Relaxed structures: amorphous SiO2/HfO2 with an oxide layer of 75% Cs and 25% Na

Each slab has the added oxide between SiO2 below and HfO2 above. Learned potentials melted, quenched and relaxed it. DFT then relaxed only its middle, for up to 12 steps.

A slab (Cs6Hf24Na2O100Si24), relaxed in r2SCAN:
156
Lattice="10.5 0 0 0 10.5 0 0 0 30" pbc="T T F"
O 7.592 0.254 5.3
O 5.003 0.852 5.29
O 8.409 8.034 5.305
O 10.147 10.115 5.526
O 2.281 0.068 5.576
O 4.732 4.597 5.739
O 7.334 5.437 5.677
O 6.743 2.852 5.845
Si 8.635 9.6 5.827
Si 6.46 1.243 5.96
O 3.147 2.494 6.043
O 2.041 4.934 6.013
Si 3.574 0.929 6.088
O 9.927 5.965 6.11
Si 8.407 6.592 6.135
Si 6.264 4.363 6.295
Si 3.355 4.049 6.428
Si 0.918 10.482 6.474
Si 0.693 5.272 6.881
O 0.814 1.424 7.197
O 8.428 9.501 7.436
O 0.218 3.897 7.546
O 3.861 0.274 7.564
O 6.341 0.931 7.552
O 7.872 6.981 7.627
O 5.873 8.886 7.743
O 0.94 9.397 7.678
O 6.105 4.55 7.927
O 3.555 4.084 8.054
O 1.153 6.205 8.108
Si 7.405 8.448 8.132
Si 5.293 10.36 8.205
Si 0.314 2.493 8.287
O 9.287 2.164 8.68
Si 4.897 4.13 8.967
Si 0.514 9.479 9.253
O 1.252 2.543 9.635
Si 1.272 6.732 9.604
O 7.613 8.493 9.733
O 9.722 10.365 9.712
O 5.366 2.798 9.781
O 0.249 7.98 9.76
O 5.157 10.378 9.784
O 2.793 7.172 9.884
Si 9.047 1.306 10.045
O 1.824 10.076 10.002
O 4.499 5.134 10.147
O 5.32 7.53 10.292
O 7.52 1.454 10.513
O 0.786 5.6 10.627
Si 4.063 6.609 10.749
Si 6.713 7.953 10.966
Si 6.253 2.326 11.077
Si 0.965 2.347 11.23
O 9.909 1.895 11.316
Si 5.136 10.24 11.38
Si 2.139 10.144 11.581
O 7.438 6.794 11.783
O 1.933 1.249 11.945
O 5.374 1.24 11.938
O 6.311 9.246 11.914
O 3.687 9.79 11.924
O 6.491 3.535 12.09
O 1.19 3.654 12.173
Na 3.9 4.195 12.225
Si 0.489 5.168 12.153
O 9.379 5.017 12.324
O 3.822 6.448 12.276
O 1.196 9.201 12.434
Si 8.28 6.054 12.977
O 1.087 6.088 13.303
Si 6.402 3.773 13.808
O 9.068 7.222 13.767
O 7.3 5.191 13.913
Hf 0.423 8.069 13.877
O 4.866 4.05 14.198
Na 3.316 6.245 14.366
Cs 9.836 1.965 14.585
O 7.083 2.551 14.56
Cs 3.651 1.295 14.675
O 10.268 9.606 14.941
Cs 7.379 9.416 15.083
O 1.636 7.832 15.426
Cs 10.363 5.31 16.594
O 1.666 0.539 16.701
Hf 0.773 9.16 16.683
O 9.746 8.025 17.196
Cs 5.853 2.836 17.309
O 7.141 5.32 17.63
O 6.973 8.374 17.624
O 4.03 7.808 17.837
Hf 5.794 6.828 17.998
O 2.928 2.804 18.438
Hf 2.251 0.874 18.619
O 1.282 9.381 18.687
Hf 8.556 8.005 18.821
O 9.027 3.06 19.04
O 4.588 5.497 19.026
O 9.555 6.177 19.174
O 9.128 9.824 19.179
O 1.908 6.295 19.253
Hf 8.043 4.754 19.436
O 3.629 10.256 19.406
Hf 2.839 4.5 19.528
Hf 2.95 8.24 19.488
O 6.8 6.903 19.771
O 0.943 1.182 20.072
Cs 6.386 0.499 20.397
O 1.067 4.216 20.479
O 6.501 4.28 20.504
Hf 10.425 9.762 20.649
Hf 10.134 2.705 20.678
Hf 0.34 6.298 20.762
O 1.241 8.117 20.859
Hf 5.407 5.871 20.952
O 4.125 7.641 20.999
O 9.254 7.955 21.019
O 9.241 0.935 21.239
O 3.829 4.522 21.206
O 9.176 4.536 21.2
O 2.169 2.668 22.768
O 7.418 2.671 22.779
O 2.166 6.172 22.772
O 7.414 6.173 22.785
O 2.165 9.663 22.768
O 7.412 9.666 22.781
O 4.698 2.667 22.969
O 9.945 2.669 22.973
O 4.697 6.167 22.966
O 9.943 6.169 22.973
O 4.694 9.665 22.974
O 9.941 9.664 22.977
Hf 3.584 0.915 23.251
Hf 8.833 0.916 23.263
Hf 3.582 4.416 23.251
Hf 8.83 4.417 23.265
Hf 3.579 7.915 23.254
Hf 8.827 7.917 23.267
Hf 0.923 2.665 24.356
Hf 6.168 2.665 24.363
Hf 0.917 6.165 24.359
Hf 6.162 6.166 24.366
Hf 0.921 9.663 24.358
Hf 6.166 9.665 24.366
O 2.216 0.913 24.722
O 7.463 0.918 24.734
O 2.216 4.412 24.725
O 7.462 4.413 24.74
O 2.216 7.918 24.732
O 7.462 7.921 24.745
O 5.021 0.917 24.785
O 10.276 0.917 24.785
O 5.019 4.419 24.782
O 10.275 4.419 24.787
O 5.019 7.913 24.785
O 10.274 7.913 24.789

A slab (Cs6Hf24Na2O100Si24), relaxed in r2SCAN:
156
Lattice="10.5 0 0 0 10.5 0 0 0 30" pbc="T T F"
O 1.678 7.81 5.188
O 2.26 10.498 5.421
O 1.025 2.388 5.63
O 1.518 5.007 5.686
O 9.948 6.637 5.653
O 4.038 8.484 5.84
Si 2.509 8.99 5.946
O 7.526 5.428 5.959
Si 1.042 6.544 5.97
Si 2.102 1.363 6.296
O 3.497 2.172 6.286
O 5.216 6.1 6.321
O 5.687 0.768 6.446
O 5.747 3.474 6.361
Si 0.705 3.779 6.405
O 9.637 4.157 6.379
Si 9.001 5.64 6.508
Si 6.244 4.941 6.807
Si 4.938 7.596 6.849
Si 4.978 2.168 6.9
O 6.199 8.6 7.121
O 2.074 9.091 7.499
O 1.365 6.654 7.569
Si 6.011 10.142 7.587
O 1.629 1.094 7.844
O 0.963 3.523 8.008
O 8.922 6.267 7.999
O 4.189 7.248 8.217
O 7.383 0.137 8.255
O 9.574 1.588 8.304
O 6.573 4.87 8.414
O 4.911 2.234 8.543
Si 1.471 7.997 8.494
Si 0.591 2.062 8.648
O 4.709 10.22 8.613
O 10.448 8.305 8.921
Si 8.236 1.189 9.123
O 7.419 2.597 9.174
Si 9.572 6.957 9.326
Si 4.562 6.28 9.547
Si 4.529 1.034 9.597
Si 6.78 3.952 9.699
O 3.111 5.625 9.818
O 0.223 5.98 10.046
O 2.084 7.791 10.014
O 3.042 0.984 10.196
O 0.785 2.136 10.245
O 5.3 4.709 10.28
O 8.35 7.239 10.33
O 5.605 7.275 10.252
Si 1.771 6.243 10.519
O 8.411 0.575 10.601
O 5.473 1.351 10.862
O 7.51 4.423 11.018
Si 2.17 2.009 11.094
O 2.937 3.431 11.212
Si 6.967 7.475 11.175
O 6.991 9.001 11.665
Si 5.987 4.864 11.923
Si 7.971 10.304 12.02
O 1.899 5.704 12.052
O 6.707 6.327 12.322
Si 3.045 4.545 12.425
Si 5.682 1.776 12.451
O 4.455 5.31 12.504
O 1.856 1.529 12.595
O 6.023 3.365 12.624
O 6.961 0.865 12.826
O 9.197 9.923 12.896
Cs 9.544 2.917 13.091
O 4.345 1.51 13.308
Cs 1.685 8.891 13.456
O 2.76 3.685 13.761
Si 2.859 2.009 13.878
Cs 8.888 6.188 14.917
Na 9.277 10.318 15.127
O 2.421 1.465 15.247
O 9.536 2.032 15.529
O 1.679 8.049 15.956
O 9.275 8.586 16.419
O 7.642 3.855 16.534
Na 1.017 2.358 16.814
O 7.351 0.215 16.877
Cs 3.843 6.154 17.049
Hf 8.393 1.931 17.076
O 7.175 6.838 17.212
Cs 3.713 10.252 17.177
Hf 0.474 7.986 17.387
O 10.233 6.081 17.471
Hf 7.605 8.784 17.637
O 9.956 1.008 17.999
Hf 7.475 5.034 18.068
O 5.825 8.916 18.71
O 5.65 4.686 18.754
O 1.362 9.295 18.781
O 8.158 2.941 18.916
O 1.46 3.928 18.881
O 1.808 6.904 18.91
O 8.896 8.608 19.101
Hf 0.393 5.558 19.281
Hf 0.386 0.407 19.612
O 2.16 1.31 19.707
O 8.806 5.378 19.658
Cs 5.484 1.466 20.18
O 4.1 6.764 20.389
Hf 1.802 8.191 20.547
Hf 1.779 3.013 20.622
Hf 5.258 5.166 20.613
O 6.732 6.717 20.637
Hf 5.366 8.344 20.563
O 10.294 1.98 20.685
Hf 8.85 3.475 20.676
O 0.076 7.009 20.77
Hf 8.582 7.602 20.786
O 3.584 4.017 21.093
O 3.567 9.292 21.062
O 0.282 9.541 21.147
O 6.987 4.06 21.228
O 0.194 4.36 21.155
O 7.161 9.227 21.198
O 1.835 2.868 22.806
O 5.337 2.868 22.807
O 8.838 2.869 22.809
O 1.837 8.118 22.795
O 5.334 8.12 22.796
O 8.837 8.123 22.794
O 1.836 0.144 22.99
O 5.336 0.144 22.993
O 8.836 0.149 22.991
O 1.837 5.392 23.001
O 5.338 5.392 22.999
O 8.837 5.395 22.989
Hf 0.086 4.277 23.29
Hf 3.587 4.278 23.291
Hf 7.087 4.277 23.291
Hf 0.086 9.53 23.277
Hf 3.585 9.528 23.275
Hf 7.087 9.531 23.276
Hf 1.837 1.61 24.385
Hf 5.337 1.61 24.387
Hf 8.837 1.611 24.389
Hf 1.837 6.866 24.382
Hf 5.338 6.867 24.382
Hf 8.837 6.865 24.376
O 0.085 8.156 24.748
O 3.585 8.157 24.749
O 7.083 8.156 24.745
O 0.086 0.461 24.808
O 3.585 0.461 24.806
O 7.086 0.461 24.81
O 0.088 2.903 24.762
O 3.585 2.903 24.76
O 7.085 2.903 24.764
O 0.082 5.716 24.811
O 3.587 5.716 24.814
O 7.09 5.717 24.811

A slab (Cs6Hf24Na2O100Si24), relaxed in r2SCAN:
156
Lattice="10.5 0 0 0 10.5 0 0 0 30" pbc="T T F"
O 5.72 2.302 5.341
O 0.426 2.668 5.277
O 3.056 2.138 5.399
O 8.345 2.953 5.429
O 6.562 4.777 5.907
Si 6.883 3.196 6.037
Si 9.728 3.36 6.137
Si 4.426 1.811 6.189
Si 1.737 2.535 6.232
O 4.343 6.039 6.231
O 10.031 4.957 6.262
O 3.531 8.483 6.31
O 1.696 6.511 6.41
O 4.562 0.267 6.566
Si 3.181 6.99 6.811
O 1.871 3.975 7.001
Si 5.746 5.693 6.956
Si 0.891 5.282 7.102
O 1.403 1.349 7.308
O 6.633 6.939 7.444
Si 4.098 9.515 7.433
O 4.299 2.592 7.613
O 6.863 2.815 7.631
O 9.836 2.84 7.691
O 9.449 0.381 8.166
Si 0.095 1.511 8.264
O 5.412 4.876 8.317
O 5.341 8.984 8.322
Si 5.512 3.273 8.432
O 3.284 7.019 8.446
O 7.892 8.933 8.493
O 0.522 5.616 8.641
Si 6.588 8.017 8.648
O 2.936 9.624 8.584
O 0.936 8.024 9.273
Si 2.55 8.213 9.308
Si 8.455 10.204 9.265
O 0.702 1.547 9.809
Si 0.106 6.709 9.755
O 9.012 6.816 9.826
O 7.231 0.613 9.877
O 5.572 3.066 10.014
O 6.507 7.36 10.112
O 9.318 9.734 10.552
O 7.426 4.954 10.746
Cs 2.979 4.393 10.782
Si 7.736 6.537 10.806
O 3.194 7.994 10.774
Si 1.177 0.857 11.226
O 0.626 6.235 11.195
O 1.473 9.766 11.219
Si 6.38 3.819 11.299
Si 6.798 1.049 11.41
O 7.346 2.546 11.707
O 5.233 0.883 11.762
O 2.557 1.498 11.818
Si 2.519 8.793 12.023
Si 9.265 10.202 12.106
O 10.359 0.939 12.233
O 7.971 7.107 12.281
O 7.73 0.14 12.408
O 5.44 4.276 12.447
Si 3.856 0.849 12.706
Si 0.991 6.32 12.804
O 3.556 9.728 12.801
O 1.836 7.729 12.999
O 9.636 9.024 13.108
O 1.692 5.021 13.291
O 10.107 6.546 13.644
Si 8.869 7.616 13.577
Cs 9.438 3.584 13.811
O 4.032 1.447 14.136
Na 5.575 3.016 14.369
O 8.066 7.784 14.9
Cs 6.049 9.863 15.1
O 7.467 1.733 15.334
Cs 0.005 0.463 15.733
Cs 1.763 6.379 16.013
Cs 5.947 6.333 16.105
Na 3.597 0.847 16.505
Si 7.467 2.667 16.616
O 6.062 3.549 16.612
O 2.257 9.38 16.593
O 8.914 3.452 16.688
O 7.337 2.074 18.18
O 3.886 4.849 18.33
O 0.635 4.857 18.342
O 4.27 10.159 18.348
O 0.612 2.34 18.444
O 3.874 2.321 18.396
O 0.441 7.622 18.407
O 4.084 7.626 18.393
Hf 2.231 8.991 18.44
O 7.493 9.978 18.405
O 0.269 10.108 18.41
O 7.438 7.484 18.48
O 7.499 4.622 18.621
Hf 5.622 3.67 18.691
Hf 9.416 3.72 18.677
Hf 2.256 3.641 18.923
Hf 5.775 8.893 18.943
Hf 9.203 8.861 18.895
Hf 0.463 0.962 19.932
Hf 4.031 0.968 19.935
Hf 7.493 0.968 19.937
Hf 0.56 6.298 19.947
Hf 3.944 6.297 19.941
O 2.261 10.423 19.942
Hf 7.49 6.128 19.98
O 5.644 5.133 20.14
O 9.353 5.154 20.146
O 5.767 2.377 20.324
O 9.182 2.377 20.269
O 2.253 5.092 20.304
O 5.795 10.334 20.348
O 9.184 10.331 20.307
O 2.251 7.628 20.362
O 9.249 7.619 20.444
O 2.264 2.365 20.473
O 5.716 7.608 20.468
O 0.491 1.222 22.094
O 3.994 1.223 22.091
O 7.501 1.22 22.094
O 0.491 6.474 22.083
O 3.993 6.475 22.084
O 7.497 6.47 22.086
O 0.489 3.748 22.286
O 3.991 3.747 22.287
O 7.494 3.747 22.287
O 0.491 9.001 22.278
O 3.995 9.001 22.28
O 7.494 8.998 22.275
Hf 2.239 2.633 22.577
Hf 5.742 2.635 22.578
Hf 9.242 2.63 22.581
Hf 2.241 7.886 22.564
Hf 5.743 7.884 22.568
Hf 9.242 7.88 22.564
Hf 0.49 5.222 23.67
Hf 3.99 5.223 23.67
Hf 7.492 5.22 23.673
Hf 0.491 10.466 23.674
Hf 3.994 10.469 23.673
Hf 7.495 10.463 23.673
O 2.244 1.26 24.048
O 5.741 1.261 24.048
O 2.239 6.514 24.036
O 5.738 6.515 24.042
O 9.242 6.512 24.042
O 9.243 1.257 24.056
O 2.239 4.073 24.101
O 5.742 4.075 24.1
O 9.24 4.071 24.103
O 2.242 9.319 24.093
O 5.747 9.319 24.096
O 9.241 9.314 24.094

A slab (Cs6Hf24Na2O100Si24), relaxed in r2SCAN:
156
Lattice="10.5 0 0 0 10.5 0 0 0 30" pbc="T T F"
O 8.34 2.939 5.279
O 9.342 5.638 5.519
O 2.795 9.296 5.71
O 0.24 7.899 5.843
O 4.373 0.968 5.867
O 0.444 3.66 5.877
Si 9.357 4.074 5.965
O 2.63 5.498 5.984
O 7.881 7.636 6.24
O 5.598 9.187 6.29
O 5.832 3.13 6.408
Si 9.432 7.019 6.386
Si 4.148 9.952 6.415
O 2.979 3.093 6.484
Si 1.805 4.212 6.609
O 5.072 6.774 6.577
Si 1.552 8.604 6.582
Si 4.413 2.364 6.716
Si 7.42 2.819 6.688
Si 6.339 7.835 6.854
Si 3.541 6.37 7.032
O 8.438 3.956 7.363
O 2.469 7.542 7.447
O 0.802 9.751 7.446
O 7.462 1.465 7.621
O 9.897 6.681 7.926
O 3.784 10.035 8.007
O 1.189 4.68 8.066
O 4.423 2.023 8.304
O 3.766 5.393 8.307
O 6.7 7.83 8.431
Si 0.62 0.262 8.685
O 9.77 1.144 8.671
O 1.883 1.278 8.685
Si 3.447 0.871 8.869
Si 0.252 5.694 8.927
Si 8.202 1.289 9.075
O 7.5 5.425 9.543
O 8.07 2.758 9.756
Si 6.951 6.934 9.781
O 9.937 4.651 9.857
Si 4.229 5.521 9.916
O 0.886 6.811 9.859
O 7.349 0.328 10.102
O 0.768 9.988 10.101
Si 8.419 4.264 10.207
O 5.403 6.633 10.232
O 3.743 0.445 10.336
O 4.634 4.117 10.663
O 3.04 6.028 10.828
O 7.951 7.705 10.818
Si 1.622 6.629 11.299
Si 1.113 9.485 11.591
Si 6.856 0.368 11.702
O 2.031 8.178 11.717
O 8.246 4.207 11.825
Si 3.707 0.734 11.886
O 5.258 0.206 12.205
Si 8.563 8.365 12.248
O 10.114 9.123 12.186
O 2.225 0.072 12.348
O 7.503 1.693 12.34
O 3.666 2.276 12.301
Si 4.413 3.768 12.277
O 0.817 5.903 12.401
O 7.55 9.644 12.448
Si 7.488 3.228 12.879
O 5.921 3.631 12.947
Cs 0.789 3.331 13.164
Cs 4.729 7.482 13.2
O 3.641 4.696 13.273
O 8.401 7.485 13.528
O 8.211 3.291 14.302
Cs 0.526 7.313 14.778
Na 5.01 4.058 15.042
Cs 8.152 10.267 15.604
Cs 2.912 10.461 15.727
O 3.401 7.654 15.784
O 4.369 2.349 16.216
Cs 7.35 6.667 16.156
Hf 8.831 3.155 16.278
O 9.72 4.936 16.287
O 10.322 1.924 16.377
Na 2.655 3.644 16.686
O 7.122 2.294 16.808
O 4.493 5.425 16.848
Si 3.271 6.571 16.912
O 1.785 5.858 17.028
Hf 5.369 2.175 17.802
Hf 0.1 5.231 18.083
O 4.93 0.231 18.153
O 1.762 0.423 18.228
O 9.341 0.175 18.312
Hf 0.225 1.643 18.442
O 1.224 3.469 18.359
O 9.182 3.458 18.386
O 9.393 6.788 18.437
O 3.59 7.016 18.49
O 3.867 3.456 18.733
Hf 5.01 5.301 18.878
O 6.376 3.794 18.965
O 6.523 6.492 19.122
O 6.999 9.049 19.705
O 6.878 1.314 19.9
O 1.367 5.501 19.888
Hf 7.999 3.295 20.029
Hf 2.398 3.624 20.039
Hf 8.2 7.058 19.989
Hf 5.465 10.318 19.968
Hf 8.497 10.397 20.022
Hf 2.393 0.063 20.094
O 1.462 8.777 20.083
Hf 2.496 7.173 20.184
O 1.415 1.821 20.327
O 9.337 1.765 20.526
O 4.069 1.315 20.564
O 8.844 5.137 20.552
O 3.915 5.294 20.594
O 4.027 8.908 20.561
O 9.323 8.669 20.652
O 2.751 3.455 22.225
O 8.002 3.454 22.215
O 2.752 6.954 22.226
O 8.003 6.954 22.215
O 2.751 10.456 22.226
O 8.002 10.455 22.216
O 5.277 3.45 22.421
O 0.029 3.451 22.416
O 5.277 6.949 22.419
O 0.03 6.952 22.414
O 0.028 10.45 22.417
O 5.277 10.45 22.421
Hf 4.164 1.701 22.712
Hf 9.416 1.701 22.701
Hf 4.164 5.2 22.712
Hf 9.416 5.201 22.7
Hf 4.165 8.7 22.711
Hf 9.416 8.7 22.7
Hf 1.499 3.45 23.808
Hf 6.753 3.449 23.802
Hf 1.498 6.95 23.808
Hf 6.752 6.949 23.801
Hf 1.499 10.449 23.808
Hf 6.753 10.449 23.802
O 0.352 1.7 24.228
O 2.793 1.704 24.185
O 5.606 1.699 24.233
O 8.046 1.703 24.173
O 0.352 5.201 24.23
O 2.793 5.2 24.184
O 5.606 5.2 24.233
O 8.046 5.202 24.171
O 0.351 8.699 24.23
O 2.793 8.702 24.182
O 5.605 8.699 24.233
O 8.045 8.702 24.17

A slab (Cs6Hf24Na2O100Si24), relaxed in r2SCAN:
156
Lattice="10.5 0 0 0 10.5 0 0 0 30" pbc="T T F"
O 6.88 1.986 5.314
O 9.453 3.037 5.303
O 0.9 5.006 5.407
O 8.8 5.603 5.528
O 7.811 8.13 5.549
O 8.746 0.333 5.687
O 3.539 5.602 5.705
O 6.226 5.941 5.807
Si 8.409 1.913 5.889
Si 9.922 4.499 5.923
O 1.839 7.519 5.918
O 4.389 0.881 5.966
O 4.967 3.49 6.012
Si 5.539 1.998 6.236
Si 2.026 5.938 6.171
Si 7.684 6.596 6.15
O 10.185 8.838 6.236
O 2.057 10.131 6.218
Si 4.941 5.082 6.323
Si 8.664 9.329 6.297
Si 1.22 8.806 6.66
Si 3.386 0.126 7.007
O 8.416 2.32 7.461
O 10.035 4.465 7.552
O 3.985 9.291 7.693
O 5.978 1.661 7.782
O 1.813 5.718 7.771
O 7.998 6.759 7.764
O 8.048 9.364 7.817
O 4.933 5.23 7.927
O 3.024 1.074 8.251
O 1.68 3.224 8.349
O 1.264 8.725 8.282
Si 0.859 4.606 8.466
O 5.887 7.891 8.476
Si 7.259 2.281 8.576
Si 7.469 8.053 8.617
O 9.94 0.042 9.025
Si 4.512 8.521 8.994
Si 2.829 2.398 9.132
O 6.777 3.723 9.159
Si 5.288 4.381 9.226
O 4.238 3.165 9.323
O 3.585 7.285 9.52
Si 0.581 9.46 9.526
O 7.777 1.456 9.853
O 0.537 4.91 10.016
O 7.793 7.98 10.186
Si 9.181 0.769 10.266
O 10.346 8.268 10.339
O 4.763 9.446 10.314
O 5.163 5.344 10.515
O 1.471 10.339 10.518
O 2.471 2.099 10.676
Si 3.92 6.381 10.833
O 10.229 1.785 10.936
Si 8.969 8.528 11.142
O 2.702 5.484 11.323
Si 1.24 1.288 11.36
O 8.78 10.133 11.354
Si 1.171 4.917 11.553
Si 4.71 9.02 11.935
Cs 5.398 1.81 12.04
O 4.464 7.371 12
O 1.091 3.586 12.384
O 0.417 6.076 12.43
O 3.349 9.696 12.502
O 9.034 7.823 12.578
O 5.994 9.473 12.718
O 1.347 0.768 12.887
O 0.998 8.597 13.13
Si 10.462 7.348 13.327
Si 2.034 9.849 13.453
Cs 6.628 6.689 13.996
Na 10.216 4.335 14.121
Cs 8.806 10.322 14.353
O 10.114 6.948 14.811
O 8.44 2.942 14.857
O 2.331 9.984 14.981
Cs 2.432 2.253 15.684
Cs 2.837 7.345 15.849
Hf 9.088 2.787 16.65
Na 8.704 6.974 16.611
O 6.618 8.037 16.608
O 10.063 1.034 16.654
O 0.124 4.086 16.657
Cs 5.817 0.54 16.836
O 7.477 2.982 17.969
O 4.579 2.812 18.203
O 4.44 9.013 18.209
O 7.144 5.798 18.267
O 4.569 5.866 18.268
O 1.772 6.227 18.33
Hf 5.84 7.541 18.27
O 9.658 9.303 18.397
Hf 0.341 0.639 18.471
O 9.777 6.209 18.467
O 2.006 1.702 18.624
Hf 0.489 4.525 18.625
O 9.972 2.588 18.713
Hf 5.901 4.236 18.74
O 1.699 9.558 18.713
Hf 0.612 7.82 19.023
O 7.399 0.719 19.654
O 7.286 7.925 19.692
Hf 3.401 2.491 19.771
O 2.114 4.183 19.782
Hf 8.364 2.472 19.913
Hf 3.231 5.974 19.875
Hf 8.36 6.008 19.929
Hf 3.417 9.321 19.854
Hf 8.421 9.558 19.979
O 4.195 0.671 20.338
O 7.237 4.174 20.276
O 9.784 4.439 20.337
O 9.899 0.643 20.362
O 4.588 4.274 20.385
O 4.594 7.619 20.379
O 2.074 7.681 20.353
O 9.739 7.732 20.486
O 3.355 2.473 22.05
O 8.605 2.468 22.041
O 3.355 5.973 22.049
O 8.603 5.971 22.042
O 3.357 9.475 22.049
O 8.606 9.473 22.046
O 0.636 2.474 22.237
O 5.884 2.475 22.243
O 0.635 5.972 22.241
O 5.885 5.976 22.249
O 0.636 9.472 22.24
O 5.886 9.477 22.244
Hf 4.77 0.726 22.533
Hf 10.021 0.722 22.523
Hf 4.773 4.225 22.534
Hf 10.023 4.221 22.523
Hf 4.774 7.727 22.532
Hf 10.023 7.722 22.525
Hf 2.106 2.473 23.632
Hf 7.36 2.473 23.63
Hf 2.109 5.972 23.633
Hf 7.363 5.973 23.633
Hf 2.108 9.472 23.632
Hf 7.36 9.475 23.632
O 0.963 0.725 24.048
O 3.406 0.723 24.009
O 8.658 0.723 24.002
O 3.407 4.224 24.008
O 8.659 4.221 23.998
O 3.407 7.722 24.005
O 8.659 7.718 24.001
O 6.215 0.726 24.057
O 0.964 4.222 24.054
O 6.217 4.224 24.059
O 0.964 7.723 24.055
O 6.217 7.729 24.059

A slab (Cs6Hf24Na2O100Si24), relaxed in r2SCAN:
156
Lattice="10.5 0 0 0 10.5 0 0 0 30" pbc="T T F"
O 8.882 0.385 5.106
O 0.942 1.291 5.199
O 3.593 0.827 5.333
O 0.524 9.231 5.328
O 6.196 0.616 5.418
O 0.556 6.672 5.56
Si 10.387 0.167 5.686
O 2.601 3.229 5.841
Si 2.325 1.642 5.942
O 7.774 2.646 5.899
Si 7.65 1.052 5.951
O 9.667 4.363 6.057
O 2.803 8.039 6.065
O 5.389 7.23 6.248
Si 1.197 8.036 6.181
Si 4.857 0.524 6.316
O 7.023 5.058 6.322
Si 0.125 5.529 6.626
Si 8.195 3.984 6.678
O 4.294 5.002 6.652
Si 5.708 5.776 6.909
Si 4.173 8.086 6.925
O 4.696 9.592 7.018
Si 2.924 4.26 7.056
O 10.269 0.291 7.296
O 1.544 5.079 7.286
O 7.701 0.554 7.503
O 2.305 1.253 7.545
O 4.858 1.587 7.574
O 9.619 6.216 7.72
O 0.794 8.129 7.778
O 8.791 8.791 8.2
Si 8.999 10.402 8.206
O 8.339 3.732 8.274
O 3.883 7.493 8.419
Si 3.509 1.893 8.451
O 3.242 3.494 8.461
O 5.988 5.991 8.497
Si 9.894 7.629 8.457
Si 5.119 6.961 9.464
O 9.317 0.354 9.715
Si 8.748 4.384 9.699
O 10.39 4.51 9.74
O 3.703 1.418 9.935
O 9.616 7.434 10.047
O 7.928 5.683 10.125
O 6.375 7.7 10.223
O 4.186 6.373 10.673
Si 8.013 7.337 10.729
O 8.397 3.195 10.804
Cs 5.393 3.547 10.841
Si 0.627 4.373 11.16
O 2.188 4.82 11.214
Si 9.289 10.151 11.184
O 1.753 7.483 11.262
O 8.153 9.025 11.26
Si 2.825 6.302 11.569
Cs 5.06 10.046 11.589
O 0.326 2.862 11.736
O 0.278 9.666 11.652
Si 9.236 2.517 12.025
O 8.93 0.932 12.157
O 10.38 5.325 12.211
O 8.112 6.773 12.319
Si 1.014 8.438 12.391
Si 9.479 6.351 13.043
O 3.164 6.397 13.151
O 10.408 7.647 13.304
O 8.756 3.172 13.408
O 2.171 8.848 13.438
Cs 2.512 3.072 13.876
O 4.686 8.476 14.034
Si 3.285 7.787 14.131
O 9.197 5.615 14.469
Si 8.524 4.109 14.723
O 6.941 4.304 14.916
Cs 6.798 7.381 15.434
Cs 8.278 0.35 15.638
O 2.778 7.358 15.625
O 0.584 1.169 15.769
O 9.205 3.439 15.985
O 4.152 3.398 16.133
Cs 3.373 0.291 16.161
Na 0.736 6.171 16.323
O 1.535 4.112 16.383
Hf 6.042 3.801 16.667
Hf 0.337 2.615 16.898
O 6.277 1.934 17.021
O 4.817 5.686 17.316
O 4.976 8.697 17.334
Hf 3.52 7.412 17.568
Hf 3.117 4.017 17.707
O 7.401 4.441 18.116
O 2.09 2.292 18.187
O 2.226 5.836 18.322
O 2.312 8.829 18.293
O 6.963 0.021 18.521
O 7.038 7.247 18.5
O 5.048 3.593 18.722
O 9.945 2.421 18.757
Hf 5.942 1.667 19.015
Hf 5.865 5.613 19.121
Hf 5.784 9.057 19.143
O 10.004 5.705 19.343
O 10.1 8.578 19.315
O 4.567 0.261 19.638
O 4.488 7.254 19.552
Na 9.015 0.273 19.699
Hf 8.89 3.868 19.748
Hf 8.671 7.287 19.731
O 2.867 3.92 20.031
Hf 1.384 9.045 19.967
Hf 1.458 2.257 20.113
O 7.48 2.319 20.166
Hf 1.443 5.457 20.177
O 0.923 0.411 20.34
O 7.563 5.513 20.314
O 7.495 8.864 20.341
O 0.349 3.78 20.703
O 1.914 7.281 20.8
O 5.169 5.467 21.192
O 5.181 2.082 21.313
O 5.165 9.006 21.368
O 8.719 7.224 21.816
Hf 3.951 7.327 21.761
Hf 4.27 0.295 21.95
O 8.54 0.348 21.93
O 2.725 2.02 21.883
Hf 4.151 3.782 21.937
O 8.588 3.806 21.858
O 2.771 9.233 21.89
O 2.772 5.436 22.006
Hf 7.11 2.05 22.241
Hf 7.109 5.553 22.241
Hf 7.11 9.051 22.244
O 6.219 0.3 22.866
O 0.195 2.041 22.898
O 6.221 3.801 22.859
O 0.194 5.546 22.9
O 6.219 7.3 22.868
O 0.194 9.044 22.909
Hf 9.631 0.298 23.614
Hf 9.633 3.799 23.601
Hf 9.632 7.299 23.61
O 3.272 0.297 23.787
Hf 1.945 2.046 23.834
O 3.274 3.8 23.786
Hf 1.946 5.547 23.836
O 3.276 7.299 23.797
Hf 1.946 9.044 23.84
O 8.417 2.048 23.961
O 8.415 5.543 23.956
O 8.415 9.045 23.967
O 0.906 0.299 24.683
O 0.906 3.794 24.674
O 0.905 7.293 24.681
